Relaxed surfaces of Pd7Ni (Fm-3m)

Miller indices refer to the conventional cell with roughly a = 7.7 Å. A slab's termination, or an adsorbate's site, needn't be the most stable one. Unless it was free, the lattice is the bulk crystal's, which may come from another functional.

A (111) slab (3 Ni and 21 Pd atoms, net moment 11 μB), relaxed in r2SCAN with the first 8 atoms held:
24
Lattice="5.4778 0 0 -2.7389 4.744 0 0 0 25.4616" pbc="T T F"
Ni 0 0 11.613
Pd 2.739 0 11.613
Pd -1.369 2.372 11.613
Pd 1.369 2.372 11.613
Pd 0 1.581 13.849
Pd 2.739 1.581 13.849
Pd -1.369 3.953 13.849
Pd 1.369 3.953 13.849
Pd 0 1.584 7.105
Pd -1.368 3.952 7.105
Pd 1.368 3.952 7.105
Ni 2.739 1.581 7.323
Pd 1.366 0.789 9.374
Pd 4.112 0.789 9.374
Pd 0 3.163 9.364
Pd 2.739 3.167 9.374
Pd 1.368 0.79 16.069
Pd 4.11 0.79 16.069
Ni 0 3.163 16.144
Pd 2.739 3.164 16.069
Pd 0 0 18.346
Pd -1.351 2.382 18.285
Pd 1.351 2.382 18.285
Pd 0 4.723 18.285

A (100) slab (3 Ni and 21 Pd atoms, net moment 10.8 μB), relaxed in r2SCAN with the first 8 atoms held:
24
Lattice="5.4778 0 0 0 5.4778 0 0 0 23.9636" pbc="T T F"
Pd 1.369 1.369 11.013
Pd 4.108 1.369 11.013
Pd 1.369 4.108 11.013
Pd 4.108 4.108 11.013
Pd 0 0 12.95
Pd 2.739 0 12.95
Pd 0 2.739 12.95
Ni 2.739 2.739 12.95
Pd 1.343 1.343 7.193
Pd 4.135 1.343 7.193
Pd 1.343 4.135 7.193
Pd 4.135 4.135 7.193
Ni 0 0 9.082
Pd 2.739 0 9.094
Pd 0 2.739 9.094
Pd 2.739 2.739 9.068
Pd 1.383 1.383 14.884
Pd 4.095 1.383 14.884
Pd 1.383 4.095 14.884
Pd 4.095 4.095 14.884
Ni 0 0 16.53
Pd 2.739 0 16.814
Pd 0 2.739 16.814
Pd 2.739 2.739 16.855

A (331) slab (6 Ni and 42 Pd atoms, net moment 21.8 μB), relaxed in r2SCAN with the first 20 atoms held:
48
Lattice="5.4778 0 0 2.7389 11.9387 0 0 0 24.9435" pbc="T T F"
Pd 1.369 2.828 10.694
Pd 4.108 2.828 10.694
Pd 2.739 8.797 10.694
Pd 5.478 8.797 10.694
Pd 2.739 5.027 11.583
Ni 5.478 5.027 11.583
Pd 4.108 10.996 11.583
Pd 6.847 10.996 11.583
Pd 2.739 1.257 12.472
Pd 5.478 1.257 12.472
Pd 4.108 7.226 12.472
Pd 6.847 7.226 12.472
Pd 1.369 3.456 13.36
Pd 4.108 3.456 13.36
Ni 2.739 9.425 13.36
Pd 5.478 9.425 13.36
Pd 2.739 5.655 14.249
Pd 5.478 5.655 14.249
Pd 4.108 11.625 14.249
Pd 6.847 11.625 14.249
Pd 5.478 0.065 7.213
Pd 2.739 0.07 7.335
Pd 1.377 2.247 8.063
Pd 4.1 2.247 8.063
Pd 5.478 8.151 8.076
Ni 2.739 8.214 8.3
Pd 2.739 4.421 8.877
Pd 4.1 10.322 8.857
Pd 6.856 10.322 8.857
Pd 5.478 4.429 8.965
Pd 5.478 0.61 9.816
Ni 2.739 0.662 9.789
Pd 4.106 6.572 9.758
Pd 6.85 6.572 9.758
Ni 2.739 1.928 15.143
Pd 4.092 7.907 15.094
Pd 6.863 7.907 15.094
Pd 5.478 1.959 15.151
Pd 1.366 4.072 16.073
Pd 4.112 4.072 16.073
Pd 2.739 10.091 16.071
Pd 5.478 10.094 16.119
Pd 1.402 0.44 16.798
Pd 4.076 0.44 16.798
Ni 5.478 6.298 16.782
Pd 2.739 6.197 16.891
Pd 4.135 8.318 17.707
Pd 6.821 8.318 17.707

A (110) slab (4 Ni and 28 Pd atoms, net moment 14.8 μB), relaxed in r2SCAN with the first 16 atoms held:
32
Lattice="5.4778 0 0 0 7.7468 0 0 0 23.8662" pbc="T T F"
Pd 1.369 1.937 9.879
Pd 4.108 1.937 9.879
Pd 1.369 5.81 9.879
Pd 4.108 5.81 9.879
Pd 0 0 11.248
Pd 2.739 0 11.248
Ni 0 3.873 11.248
Pd 2.739 3.873 11.248
Pd 1.369 1.937 12.618
Pd 4.108 1.937 12.618
Pd 1.369 5.81 12.618
Pd 4.108 5.81 12.618
Pd 0 0 13.987
Ni 2.739 0 13.987
Pd 0 3.873 13.987
Pd 2.739 3.873 13.987
Pd 1.399 1.834 7.215
Pd 4.079 1.834 7.215
Pd 1.399 5.913 7.215
Pd 4.079 5.913 7.215
Pd 2.739 3.873 8.417
Pd 0 0 8.517
Ni 2.739 0 8.49
Pd 0 3.873 8.465
Pd 1.362 1.958 15.411
Pd 4.116 1.958 15.411
Pd 1.362 5.788 15.411
Pd 4.116 5.788 15.411
Pd 2.739 0 16.542
Ni 0 3.873 16.456
Pd 0 0 16.674
Pd 2.739 3.873 16.691
